Relaxed point defects in K3DyAs2S8 (C2/c)

Each is one defect in a periodic cell, named by the atoms that it adds and removes. Nearby atoms may have rearranged, and its site needn't be the most stable one. Unless it was free, the lattice is the bulk crystal's, which may come from another functional.

One interstitial Ca atom (As8CaDy4K12S32, charge +2), loosely relaxed in r2SCAN+rVV10:
57
Lattice="-10.3074 0 -0.1041 -5.1537 -9.2592 -0.0521 2.3248 0 15.6388" pbc="T T T"
S -10.312 -6.767 0.027
S -13.628 -6.187 0.371
As -3.288 -2.365 0.737
S -3.052 -0.263 0.915
S -9.128 -3.304 1.124
Dy -11.305 -4.876 1.817
K -6.159 -0.22 1.921
K -6.146 -5 1.957
S -3.159 -3.34 2.668
S -9.283 -0.188 2.821
As -9.035 -2.285 3.056
S -8.999 -6.086 3.284
S -12.357 -6.698 3.592
K -7.152 -9.148 3.813
S -7.103 -2.682 4.002
S -10.456 -3.213 4.414
As -10.463 -7.003 4.605
S -10.161 -9.084 4.897
S -5.979 -6.001 5.077
K -13.28 -9.131 5.726
Dy -8.196 -4.481 5.741
K -3.044 -4.44 5.69
S -10.477 -5.867 6.481
S -6.084 -9.078 6.804
As -5.873 -6.975 7.006
S -5.72 -3.234 7.337
S -9.091 -2.562 7.581
K -3.791 -0.719 7.621
S -3.938 -6.584 7.943
S -7.343 -5.99 8.311
As -7.197 -2.262 8.575
S -6.909 -0.173 8.928
S -2.609 -3.271 9.141
K -10.162 -7.194 9.256
Dy -4.929 -4.812 9.746
K 0.146 -0.107 9.752
K -9.952 -4.203 10.056
S -7.078 -3.166 10.578
S -3.273 -0.148 10.762
As -2.764 -2.228 11.038
S -2.579 -5.868 11.076
S -5.843 -6.791 11.439
Ca -5.891 -0.693 11.777
S -0.932 -2.378 12.174
S -4.274 -3.21 12.268
S -3.433 -9.186 12.449
As -3.879 -7.08 12.359
S -10.04 -6.242 12.701
K -6.916 -8.992 13.614
K -6.825 -4.623 13.731
Dy -1.778 -4.572 13.752
S -3.905 -6.247 14.346
S -4.953 -0.029 14.466
As -9.888 -7.158 14.68
S -9.795 -3.328 14.953
S -2.9 -2.803 15.483
K -8.004 -0.248 15.531

One interstitial Ca atom (As8CaDy4K12S32), loosely relaxed in r2SCAN+rVV10:
57
Lattice="-10.3074 0 -0.1041 -5.1537 -9.2592 -0.0521 2.3248 0 15.6388" pbc="T T T"
S -10.425 -6.658 0.099
S -5.227 -2.561 0.131
S -3.391 -5.969 0.736
S -8.144 -9.253 0.812
As -3.236 -2.119 0.909
S -9.127 -3.412 1.107
K -6.401 -5.074 1.733
Dy -11.33 -4.807 1.945
K -6.164 -0.092 1.935
S -9.327 -0.298 2.688
S -2.769 -2.887 2.896
As -9.008 -2.378 3.016
S -8.992 -6.153 3.341
S -12.345 -6.693 3.706
K -7.14 -9.025 3.76
S -7.064 -2.76 3.934
S -10.336 -3.304 4.488
As -10.438 -7.094 4.676
S -10.158 -9.193 4.814
S -5.873 -6.082 5.006
K -8.194 -0.013 5.586
Dy -8.092 -4.592 5.754
K -2.898 -4.378 5.8
S -10.313 -6.069 6.593
S -6.054 -9.164 6.718
As -5.787 -7.067 6.943
S -5.684 -3.293 7.17
S -9.07 -2.802 7.615
K -3.842 -0.596 7.622
S -3.833 -6.673 7.834
S -7.226 -6.096 8.272
As -7.139 -2.296 8.445
S -7.038 -0.198 8.443
S -2.409 -3.273 8.776
Dy -4.773 -4.782 9.531
K -10.673 -7.329 9.756
K -0.149 -0.304 9.76
K -9.879 -4.241 10.149
S -6.811 -3.114 10.498
S -3.455 -0.236 10.696
As -3.102 -2.479 10.825
S -2.654 -5.583 11.128
S -5.741 -6.796 11.395
S -13.434 -9.118 11.882
S -1.204 -2.438 12.029
Ca -5.655 -1.03 12.179
As -3.775 -7.077 12.298
S -10.224 -5.995 12.889
S -4.565 -3.157 13.404
K -7.149 -4.734 13.531
K -7.152 -9.098 13.578
Dy -2.097 -4.265 13.87
S -3.591 -6.614 14.387
S -10.236 -9.102 14.615
As -10.06 -6.961 14.832
S 0.394 -3.182 15.128
K -8.075 -0.486 15.325

One interstitial Ca atom (As8CaDy4K12S32, charge +1, atomic moments summing to 0.6 μB), relaxed in r2SCAN+rVV10:
57
Lattice="-10.3074 0 -0.1041 -5.1537 -9.2592 -0.0521 2.3248 0 15.6388" pbc="T T T"
S -10.318 -6.758 0.028
S -13.633 -6.176 0.381
As -3.297 -2.367 0.759
S -3.05 -0.263 0.93
S -9.099 -3.31 1.102
Dy -11.301 -4.865 1.824
K -6.157 -0.197 1.914
K -6.145 -5 1.952
S -3.189 -3.35 2.688
S -9.276 -0.194 2.818
As -9.02 -2.294 3.035
S -8.996 -6.096 3.259
S -12.352 -6.695 3.596
K -7.14 -9.155 3.829
S -7.093 -2.68 3.993
S -10.46 -3.236 4.355
As -10.449 -7.005 4.598
S -10.153 -9.089 4.89
S -5.995 -6.033 5.072
K -13.275 -9.14 5.77
Dy -8.176 -4.459 5.776
K -3.047 -4.456 5.75
S -10.462 -5.869 6.467
S -6.11 -9.095 6.819
As -5.891 -6.988 7.021
S -5.687 -3.254 7.343
S -9.166 -2.562 7.51
K -3.83 -0.722 7.666
S -3.964 -6.62 7.971
S -7.37 -5.985 8.301
As -7.24 -2.294 8.595
S -6.885 -0.176 8.977
S -2.596 -3.281 9.079
K -10.177 -7.175 9.283
Dy -4.93 -4.745 9.751
K 0.167 -0.127 9.757
K -9.972 -4.185 10.003
S -7.113 -3.217 10.669
S -3.276 -0.111 10.769
As -2.715 -2.22 11.022
S -2.569 -5.836 11.072
S -5.824 -6.798 11.425
Ca -5.888 -0.767 11.724
S -4.306 -3.196 12.226
S -0.847 -2.384 12.197
As -3.864 -7.073 12.343
S -3.411 -9.174 12.457
S -10.031 -6.197 12.719
K -6.92 -8.999 13.601
K -6.841 -4.641 13.682
Dy -1.78 -4.535 13.723
S -3.891 -6.229 14.332
S -4.961 -0.01 14.462
As -9.899 -7.143 14.679
S -9.789 -3.329 15.004
S -2.903 -2.786 15.483
K -8.002 -0.245 15.522
